Relaxed point defects in W11Os5Ta16 (Im-3m)

Each is one defect in a periodic cell, named by the atoms that it adds and removes. Nearby atoms may have rearranged, and its site needn't be the most stable one. Unless it was free, the lattice is the bulk crystal's, which may come from another functional.

Cu in place of one Ta atom (CuOs10Ta31W22), relaxed in r2SCAN:
64
Lattice="6.4137 6.4137 -6.4137 6.4137 6.4137 6.4137 6.4137 -6.4137 6.4137" pbc="T T T"
Os 3.21 3.21 -3.202
Os 6.401 6.401 -3.216
Ta 8.019 8.019 -1.662
Ta 4.793 1.619 -1.6
Ta 8.023 1.607 -1.604
Ta 4.823 4.823 -1.63
Ta 8.033 4.814 -1.62
Ta 1.593 1.593 -1.537
W 0 0 0
W 6.41 0.006 0.006
W 3.197 3.197 0.014
W 6.404 3.207 0
W 9.626 3.196 0.007
W 6.419 6.419 -0.004
W 9.621 6.414 -0.01
W 9.62 9.62 0.001
Ta 4.793 -1.6 1.619
Ta 8.023 -1.604 1.607
Ta 1.593 -1.537 1.593
Cu 1.607 1.607 1.607
Ta 4.751 1.606 1.606
Ta 8.032 1.606 1.606
Ta 11.291 1.593 1.593
Ta 4.805 4.805 1.603
Ta 8.021 4.809 1.61
Ta 11.227 4.793 1.619
Ta 8.019 8.019 1.619
Ta 11.223 8.023 1.607
Ta 11.23 11.23 1.583
Os 3.21 -3.202 3.21
W 3.197 0.014 3.197
W 6.404 0 3.207
W 9.626 0.007 3.196
Os 3.222 3.222 3.222
W 6.415 3.206 3.206
Os 9.625 3.21 3.21
W 12.841 3.197 3.197
Os 6.413 6.413 3.228
W 9.61 6.42 3.213
W 12.828 6.404 3.207
W 12.834 9.626 3.196
Ta 4.823 -1.63 4.823
Ta 8.033 -1.62 4.814
Ta 4.805 1.603 4.805
Ta 8.021 1.61 4.809
Ta 11.227 1.619 4.793
Ta 4.802 4.802 4.802
Ta 7.997 4.816 4.816
Ta 11.198 4.823 4.823
Ta 14.431 4.805 4.805
Os 6.401 -3.216 6.401
W 6.419 -0.004 6.419
W 9.621 -0.01 6.414
Os 6.413 3.228 6.413
W 9.61 3.213 6.42
W 12.828 3.207 6.404
Os 9.611 6.401 6.401
Os 16.055 6.413 6.413
Ta 8.019 -1.662 8.019
Ta 8.019 1.619 8.019
Ta 11.223 1.607 8.023
W 9.62 0.001 9.62
W 12.834 3.196 9.626
Ta 11.23 1.583 11.23

Cu in place of one W atom (CuOs10Ta32W21), relaxed in r2SCAN:
64
Lattice="6.4137 6.4137 -6.4137 6.4137 6.4137 6.4137 6.4137 -6.4137 6.4137" pbc="T T T"
Ta 4.824 4.824 -4.824
Os 6.414 6.414 -3.252
Os 3.207 3.207 -3.207
W 6.414 3.219 -3.219
Ta 1.59 1.59 -1.59
Ta 4.802 1.608 -1.608
Ta 8.026 1.608 -1.608
Ta 4.805 4.805 -1.612
Ta 8.022 4.805 -1.612
Ta 8.022 8.022 -1.612
Cu 0 0 0
Os 3.161 0 0
W 6.414 0 0
Os 9.666 0 0
W 3.195 3.195 0
W 6.414 3.207 0
W 9.633 3.195 0
W 6.414 6.414 0
W 9.621 6.414 0
W 9.633 9.633 0
Ta 1.59 -1.59 1.59
Ta 4.802 -1.608 1.608
Ta 8.026 -1.608 1.608
Ta 1.59 1.59 1.59
Ta 4.802 1.608 1.608
Ta 8.026 1.608 1.608
Ta 11.237 1.59 1.59
Ta 4.805 4.805 1.612
Ta 8.022 4.805 1.612
Ta 11.219 4.802 1.608
Ta 8.022 8.022 1.612
Ta 11.219 8.026 1.608
Os 3.207 -3.207 3.207
W 6.414 -3.219 3.219
W 3.195 0 3.195
W 6.414 0 3.207
W 9.633 0 3.195
Os 3.207 3.207 3.207
W 6.414 3.219 3.219
Os 9.621 3.207 3.207
W 12.827 3.195 3.195
W 9.608 6.414 3.219
W 12.827 6.414 3.207
Os 6.414 6.414 3.252
Ta 4.824 -4.824 4.824
Ta 4.805 -1.612 4.805
Ta 8.022 -1.612 4.805
Ta 4.805 1.612 4.805
Ta 8.022 1.612 4.805
Ta 11.219 1.608 4.802
Ta 4.824 4.824 4.824
Ta 8.004 4.824 4.824
Ta 11.215 4.805 4.805
Ta 14.439 4.805 4.805
Os 6.414 -3.252 6.414
W 6.414 0 6.414
W 9.621 0 6.414
W 9.608 3.219 6.414
W 12.827 3.207 6.414
Os 6.414 3.252 6.414
Ta 8.022 -1.612 8.022
Ta 8.022 1.612 8.022
Ta 11.219 1.608 8.026
W 9.633 0 9.633

Cu in place of one Os atom (CuOs9Ta32W22), relaxed in r2SCAN:
64
Lattice="6.4137 6.4137 -6.4137 6.4137 6.4137 6.4137 6.4137 -6.4137 6.4137" pbc="T T T"
Ta 4.82 4.818 -4.813
Os 3.211 3.209 -3.205
W 6.418 3.214 -3.21
Os 6.414 6.412 -3.226
Ta 1.601 1.599 -1.598
Ta 4.805 1.607 -1.603
Ta 8.03 1.606 -1.603
Ta 4.811 4.81 -1.61
Ta 8.022 4.812 -1.611
Ta 8.027 8.025 -1.615
W 0.004 0.002 0.001
W 6.418 0.002 0.001
Os 9.645 0.006 0.006
W 3.204 3.202 0.012
W 6.417 3.209 0.001
W 9.63 3.204 0.001
W 6.418 6.416 0.001
W 9.625 6.416 0.001
W 9.63 9.629 -0.008
Ta 1.601 -1.597 1.599
Ta 4.805 -1.602 1.606
Ta 8.03 -1.602 1.606
Ta 1.601 1.6 1.599
Ta 4.801 1.611 1.611
Ta 8.029 1.609 1.608
Ta 11.232 1.599 1.599
Ta 4.808 4.807 1.617
Ta 8.022 4.811 1.614
Ta 11.228 4.803 1.606
Ta 8.024 8.022 1.613
Ta 11.227 8.028 1.606
Os 3.211 -3.205 3.208
W 6.418 -3.21 3.213
W 3.204 0.013 3.202
W 6.417 0.002 3.208
W 9.629 0.002 3.203
Cu 3.211 3.209 3.208
W 6.408 3.215 3.214
Os 9.625 3.209 3.208
W 12.842 3.202 3.202
Os 6.422 6.42 3.229
W 9.62 6.416 3.213
W 12.831 6.415 3.208
Ta 4.82 -4.812 4.818
Ta 4.811 -1.609 4.809
Ta 8.022 -1.61 4.811
Ta 4.808 1.618 4.806
Ta 8.022 1.614 4.811
Ta 11.228 1.607 4.803
Ta 4.82 4.819 4.818
Ta 8.017 4.819 4.818
Ta 11.22 4.809 4.809
Ta 14.447 4.807 4.806
Os 6.413 -3.226 6.411
W 6.418 0.002 6.415
W 9.625 0.002 6.415
Os 6.422 3.23 6.42
W 9.62 3.214 6.415
W 12.831 3.209 6.415
Os 9.603 6.412 6.411
Ta 8.027 -1.614 8.024
Ta 8.024 1.614 8.022
Ta 11.227 1.606 8.027
W 9.63 -0.007 9.628
